Relaxed structures from a DFT study of rutile TiO2 with 2 Y for Ti and 1 O vacancy in 8 formula units; lowest arrangement found, (001) film at 0% biaxial strain

They can include metastable forms, forms that only their symmetry keeps from distorting, and reference structures, such as a clean host or a free molecule. Many lattices were held, and may come from another functional. Learned potentials proposed many of the starting structures, and made any amorphous part.

A crystal, started in the rutile structure (Ti6Y2O15), relaxed in PBEsol while clamped as a (001) film:
{"group": "Imm2", "cell": {"a": 6.347, "b": 12.506, "c": 7.088}, "sites": [["O", "2a", 0, 0, 0.3221], ["O", "2b", 0, 0.5, 0.3116], ["O", "2b", 0, 0.5, 0.6791], ["O", "4d", 0, 0.2505, 0.3053], ["O", "4d", 0, 0.2554, 0.6597], ["O", "8e", 0.1995, 0.1075, 0.9957], ["O", "8e", 0.213, 0.391, 0.014], ["Ti", "2a", 0, 0, 0.0656], ["Ti", "2b", 0, 0.5, 0.0587], ["Ti", "4d", 0, 0.1433, 0.4665], ["Ti", "4d", 0, 0.3839, 0.5162], ["Y", "4d", 0, 0.2501, 0.9747]]}

A crystal, started in the rutile structure (Ti6Y2O15), relaxed in r2SCAN+rVV10 while clamped as a (001) film:
{"group": "Imm2", "cell": {"a": 6.345, "b": 12.57, "c": 7.061}, "sites": [["O", "2a", 0, 0, 0.3198], ["O", "2b", 0, 0.5, 0.3107], ["O", "2b", 0, 0.5, 0.6817], ["O", "4d", 0, 0.2496, 0.3059], ["O", "4d", 0, 0.2564, 0.66], ["O", "8e", 0.2, 0.1074, 0.9937], ["O", "8e", 0.2136, 0.3912, 0.0152], ["Ti", "2a", 0, 0, 0.0627], ["Ti", "2b", 0, 0.5, 0.0572], ["Ti", "4d", 0, 0.1427, 0.4677], ["Ti", "4d", 0, 0.3842, 0.5165], ["Y", "4d", 0, 0.2501, 0.9763]]}

A crystal, started in the rutile structure (Ti6Y2O15), relaxed in LDA while clamped as a (001) film:
{"group": "Imm2", "cell": {"a": 6.303, "b": 12.422, "c": 6.984}, "sites": [["O", "2a", 0, 0, 0.3241], ["O", "2b", 0, 0.5, 0.3112], ["O", "2b", 0, 0.5, 0.6824], ["O", "4d", 0, 0.2523, 0.3054], ["O", "4d", 0, 0.255, 0.6603], ["O", "8e", 0.1997, 0.1073, 0.9958], ["O", "8e", 0.2132, 0.3911, 0.0129], ["Ti", "2a", 0, 0, 0.0653], ["Ti", "2b", 0, 0.5, 0.0545], ["Ti", "4d", 0, 0.1435, 0.4667], ["Ti", "4d", 0, 0.384, 0.5154], ["Y", "4d", 0, 0.25, 0.9762]]}
